Relaxed structures: GaAs/Al0.1875Ga0.8125As0.1875P0.8125 on GaAs(001)

Each layer is strained to the substrate's lattice, and an alloy is one quasirandom cell.

Bulk Al0.1875Ga0.8125As0.1875P0.8125, strained in its (001) plane (3 Al, 3 As, 13 Ga and 13 P atoms), relaxed in r2SCAN+rVV10:
32
Lattice="7.9917 0 0 0 7.9917 0 0 0 10.6422" pbc="T T T"
Ga 3.996 4.003 0.654
Ga 7.99 4.039 0.696
Al 0.004 7.95 0.713
Ga 3.988 7.984 0.666
P 2.012 4.01 1.991
P 5.977 4.008 1.996
P 2.012 7.98 1.993
P 5.976 7.98 1.999
Ga 2.041 1.995 3.282
Ga 5.948 2.002 3.293
Ga 2.011 5.999 3.323
Al 5.982 5.991 3.334
As 0.007 1.991 4.649
P 3.987 1.993 4.646
P 0.009 6.001 4.641
P 3.987 5.997 4.642
Ga 3.95 4.004 5.943
Ga 0.048 4.04 5.984
Al 0.006 7.946 6.021
Ga 3.991 7.981 5.975
P 2.014 4.009 7.32
As 5.98 4.008 7.315
P 2.014 7.98 7.316
P 5.979 7.977 7.311
Ga 2.044 1.997 8.616
Ga 5.949 1.953 8.648
Ga 2.011 5.996 8.659
Ga 5.983 6.036 8.69
As 0.009 1.991 9.991
P 3.989 1.991 9.989
P 0.007 6.003 9.99
P 3.991 6 9.99

A superlattice of the two layers (5 Al, 28 As, 43 Ga and 20 P atoms), relaxed in r2SCAN:
96
Lattice="7.9917 0 0 0 7.9917 0 0 0 32.9166" pbc="T T T"
Ga 3.995 0 0.69
Ga 0 4.041 0.723
Ga 3.996 3.995 0.695
Ga 0.001 7.945 0.719
As 2.005 4.002 2.122
As 5.987 4.003 2.123
As 2.005 7.985 2.12
As 5.987 7.984 2.119
Ga 1.997 1.997 3.527
Ga 5.995 1.997 3.526
Ga 2.008 5.994 3.539
Ga 5.984 5.994 3.54
As 0 1.997 4.942
As 3.996 1.997 4.942
As 0 5.994 4.942
As 3.996 5.994 4.96
Ga 0 0 6.357
Ga 3.996 0.003 6.363
Ga 0 3.995 6.357
Ga 3.996 3.992 6.363
As 1.997 0.001 7.774
As 5.995 0.001 7.774
As 1.997 3.994 7.774
As 5.995 3.994 7.774
Ga 1.997 1.997 9.188
Ga 5.995 1.997 9.189
Ga 1.998 5.994 9.187
Ga 5.994 5.994 9.187
As 0 1.997 10.601
As 3.995 1.997 10.601
As 0 5.994 10.6
As 3.996 5.994 10.601
Ga 0 0 12.014
Ga 3.995 0 12.017
Ga 0 3.995 12.012
Ga 3.995 3.995 12.014
As 1.996 0.001 13.43
As 5.996 0.001 13.429
As 1.997 3.994 13.427
As 5.994 3.993 13.424
Ga 1.994 1.999 14.847
Ga 5.997 2 14.845
Ga 1.993 5.991 14.839
Ga 5.998 5.99 14.835
As 3.997 5.992 16.238
As 3.996 2 16.255
As 7.991 1.996 16.262
As 7.989 5.996 16.261
Al 7.985 0.003 17.675
Ga 3.996 4.004 17.66
Ga 7.99 3.994 17.673
Ga 3.999 7.983 17.654
P 2.005 4.002 18.981
P 5.985 4.002 18.989
P 2.005 7.987 18.963
P 5.984 7.986 18.988
Ga 2.042 1.991 20.273
Ga 5.947 2.001 20.291
Ga 2 6.003 20.301
Al 5.991 5.993 20.318
As 0.008 1.989 21.642
P 3.985 1.992 21.639
P 0.008 6.004 21.633
P 3.986 6.001 21.617
Ga 3.949 4.01 22.929
Ga 0.049 4.042 22.975
Al 0.005 7.946 23.014
Ga 3.99 7.979 22.965
P 2.015 4.011 24.31
As 5.979 4.01 24.306
P 2.014 7.979 24.307
P 5.979 7.976 24.303
Ga 2.044 1.998 25.606
Ga 5.949 1.953 25.642
Ga 2.011 5.997 25.651
Ga 5.983 6.037 25.684
As 0.011 1.989 26.986
P 3.987 1.99 26.983
P 0.009 6.005 26.985
P 3.989 6.001 26.983
Ga -0.001 4.04 28.332
Ga 3.995 4.004 28.289
Ga 3.985 7.983 28.305
Al 0.008 7.95 28.354
P 2.013 4.01 29.628
P 5.977 4.01 29.629
P 2.014 7.977 29.646
P 5.976 7.977 29.631
Ga 2.046 2.002 30.925
Ga 5.946 2 30.919
Ga 2.012 5.989 30.976
Al 5.978 5.993 30.969
P 3.997 2.001 32.284
As 7.991 2 32.28
P 3.996 5.99 32.297
P 7.99 5.991 32.275
